Relaxed structures: TaAu2

In TaAu2, every Ta atom was replaced by V, Nb or Hf. Each began in the structure of TaAu2, and the atoms and the lattice relaxed within its symmetry.

TaAu2 (Immm), relaxed in PBEsol (VASP):
{"group": "Immm", "cell": {"a": 2.914, "b": 4.113, "c": 8.405}, "sites": [["Au", "4i", 0, 0, 0.3346], ["Ta", "2a", 0, 0, 0]]}

NbAu2 (Immm), relaxed in PBEsol (VASP):
{"group": "Immm", "cell": {"a": 2.894, "b": 4.124, "c": 8.45}, "sites": [["Au", "4i", 0, 0, 0.3349], ["Nb", "2a", 0, 0, 0]]}

HfAu2 (I4/mmm), relaxed in PBEsol (VASP):
{"group": "I4/mmm", "cell": {"a": 3.519, "c": 8.651}, "sites": [["Au", "4e", 0, 0, 0.3323], ["Hf", "2a", 0, 0, 0]]}

VAu2 (Immm), held on the lattice of TaAu2, spin-polarized, relaxed in PBEsol (VASP):
{"group": "Immm", "cell": {"a": 2.914, "b": 4.113, "c": 8.405}, "sites": [["Au", "4i", 0, 0, 0.3361], ["V", "2a", 0, 0, 0]]}
